Relaxed surfaces of Ca2FeRuSi2 (P-4m2)

Miller indices refer to the conventional cell with roughly a = 4.0 Å, c = 7.2 Å. A slab's termination, or an adsorbate's site, needn't be the most stable one. Unless it was free, the lattice is the bulk crystal's, which may come from another functional.

A (001) slab (8 Ca, 4 Fe, 4 Ru and 8 Si atoms), relaxed in r2SCAN+rVV10:
24
Lattice="5.827 0 0 0 5.827 0 0 0 26.2031" pbc="T T F"
Ca 1.457 1.457 7.48
Ca 4.37 4.37 7.48
Si 4.37 1.457 8.513
Si 1.457 4.37 8.513
Fe 0 0 9.709
Ru 2.914 0 9.709
Ru 0 2.914 9.709
Fe 2.914 2.914 9.709
Si 1.457 1.457 10.935
Si 4.37 4.37 10.935
Ca 4.37 1.457 11.917
Ca 1.457 4.37 11.917
Ca 1.457 1.457 14.286
Ca 4.37 4.37 14.286
Si 4.37 1.457 15.268
Si 1.457 4.37 15.268
Fe 0 0 16.494
Ru 2.914 0 16.494
Ru 0 2.914 16.494
Fe 2.914 2.914 16.494
Si 1.457 1.457 17.69
Si 4.37 4.37 17.69
Ca 4.37 1.457 18.723
Ca 1.457 4.37 18.723
